Relaxed point defects in NAlCSi (P3m1)

Each is one defect in a periodic cell, named by the atoms that it adds and removes. Nearby atoms may have rearranged, and its site needn't be the most stable one. Unless it was free, the lattice is the bulk crystal's, which may come from another functional.

One N vacancy (Al45C45N44Si45), relaxed in r2SCAN:
179
Lattice="-9.2601 0 0 4.6301 -8.0195 0 0 0 25.1777" pbc="T T T"
N -4.63 -6.237 0.009
N -1.543 -6.237 0.009
N 1.543 -6.237 0.009
N -6.173 -3.564 0.009
N -3.087 -3.564 0.009
N 0 -3.564 0.009
N -7.717 -0.891 0.009
N -4.63 -0.891 0.009
N -1.543 -0.891 0.009
Al -3.087 -7.128 0.631
Al 0 -7.128 0.631
Al 3.087 -7.128 0.631
Al -4.63 -4.455 0.631
Al -1.544 -4.455 0.631
Al 1.544 -4.455 0.631
Al -6.174 -1.782 0.631
Al -3.087 -1.782 0.631
Al 0 -1.782 0.631
N -3.087 -7.128 2.508
N 0 -7.128 2.508
N 3.087 -7.128 2.508
N -4.63 -4.456 2.508
N -1.544 -4.456 2.508
N 1.544 -4.456 2.508
N -6.174 -1.782 2.508
N -3.086 -1.782 2.508
N 0 -1.781 2.508
Al -4.63 -6.237 3.15
Al 0 -3.564 3.148
Al -4.63 -0.891 3.149
Al -1.544 -6.238 3.151
Al 1.544 -6.238 3.151
Al -6.173 -3.564 3.151
Al -3.087 -3.564 3.151
Al -7.717 -0.891 3.151
Al -1.543 -0.891 3.151
N -4.63 -6.237 5.027
N -1.545 -6.238 5.027
N 1.545 -6.238 5.027
N -6.172 -3.565 5.027
N -3.088 -3.565 5.027
N 0 -3.564 5.022
N -7.717 -0.889 5.027
N -4.63 -0.891 5.023
N -1.543 -0.889 5.027
Al -3.089 -7.127 5.668
Al 0 -7.129 5.666
Al 3.089 -7.127 5.668
Al -4.63 -4.457 5.668
Al -1.542 -4.455 5.665
Al 1.542 -4.455 5.665
Al -6.173 -1.782 5.666
Al -3.087 -1.782 5.666
Al 0 -1.783 5.665
N 0 -7.128 7.538
N -1.543 -4.455 7.537
N 1.543 -4.455 7.537
N -6.174 -1.782 7.538
N -3.086 -1.782 7.538
N 0 -1.782 7.537
N -3.092 -7.125 7.553
N 3.092 -7.125 7.553
N -4.63 -4.461 7.553
Al -4.63 -6.237 8.196
Al -1.54 -6.234 8.183
Al 1.54 -6.234 8.183
Al -6.178 -3.563 8.183
Al -3.082 -3.563 8.183
Al 0 -3.564 8.188
Al -7.718 -0.896 8.183
Al -4.63 -0.891 8.187
Al -1.542 -0.896 8.183
N -1.549 -6.234 10.05
N 1.549 -6.234 10.05
N -6.174 -3.571 10.05
N -3.087 -3.571 10.05
N -7.723 -0.888 10.05
N -1.538 -0.888 10.05
N 0 -3.564 10.052
N -4.63 -0.891 10.052
Al 0 -7.133 10.732
Al -1.538 -4.452 10.736
Al 1.538 -4.452 10.736
Al -6.169 -1.78 10.732
Al -3.091 -1.78 10.732
Al 0 -1.789 10.736
Al -3.023 -7.165 10.754
Al 3.023 -7.165 10.754
Al -4.63 -4.382 10.754
C -3.093 -7.125 12.725
C 0 -7.128 12.724
C 3.093 -7.125 12.725
C -4.63 -4.463 12.725
C -1.542 -4.455 12.727
C 1.542 -4.455 12.727
C -6.174 -1.782 12.724
C -3.086 -1.782 12.724
C 0 -1.784 12.727
Si -4.63 -6.237 13.319
Si -1.538 -6.231 13.315
Si 1.538 -6.231 13.315
Si -6.182 -3.563 13.315
Si -3.078 -3.563 13.315
Si 0 -3.564 13.316
Si -7.719 -0.899 13.315
Si -4.63 -0.891 13.314
Si -1.541 -0.899 13.315
C -4.63 -6.237 15.246
C -1.545 -6.238 15.245
C 1.545 -6.238 15.245
C -6.172 -3.565 15.245
C -3.088 -3.565 15.245
C 0 -3.564 15.248
C -7.716 -0.89 15.245
C -4.63 -0.891 15.246
C -1.544 -0.89 15.245
Si -3.087 -7.128 15.842
Si 0 -7.13 15.84
Si 3.087 -7.128 15.842
Si -4.63 -4.455 15.842
Si -1.543 -4.455 15.84
Si 1.543 -4.455 15.84
Si -6.172 -1.782 15.84
Si -3.088 -1.782 15.84
Si 0 -1.782 15.84
C -3.087 -7.128 17.77
C 0 -7.128 17.769
C 3.087 -7.128 17.77
C -4.63 -4.455 17.77
C -1.544 -4.455 17.769
C 1.544 -4.455 17.769
C -6.174 -1.782 17.769
C -3.086 -1.782 17.769
C 0 -1.782 17.769
Si -4.63 -6.237 18.364
Si -1.543 -6.237 18.363
Si 1.543 -6.237 18.363
Si -6.174 -3.564 18.363
Si -3.087 -3.564 18.363
Si 0 -3.564 18.363
Si -7.717 -0.891 18.363
Si -4.63 -0.891 18.363
Si -1.543 -0.891 18.363
C -4.63 -6.237 20.293
C -1.543 -6.237 20.293
C 1.543 -6.237 20.293
C -6.173 -3.564 20.293
C -3.087 -3.564 20.293
C 0 -3.564 20.293
C -7.717 -0.891 20.293
C -4.63 -0.891 20.293
C -1.543 -0.891 20.293
Si -3.087 -7.128 20.882
Si 0 -7.129 20.881
Si 3.087 -7.128 20.882
Si -4.63 -4.455 20.882
Si -1.543 -4.455 20.881
Si 1.543 -4.455 20.881
Si -6.173 -1.782 20.881
Si -3.087 -1.782 20.881
Si 0 -1.782 20.881
C -3.087 -7.128 22.816
C 0 -7.128 22.816
C 3.087 -7.128 22.816
C -4.63 -4.455 22.816
C -1.543 -4.455 22.816
C 1.543 -4.455 22.816
C -6.173 -1.782 22.816
C -3.087 -1.782 22.816
C 0 -1.782 22.816
Si -4.63 -6.237 23.369
Si -1.543 -6.237 23.369
Si 1.543 -6.237 23.369
Si -6.173 -3.564 23.369
Si -3.087 -3.564 23.369
Si 0 -3.564 23.369
Si -7.717 -0.891 23.369
Si -4.63 -0.891 23.369
Si -1.543 -0.891 23.369
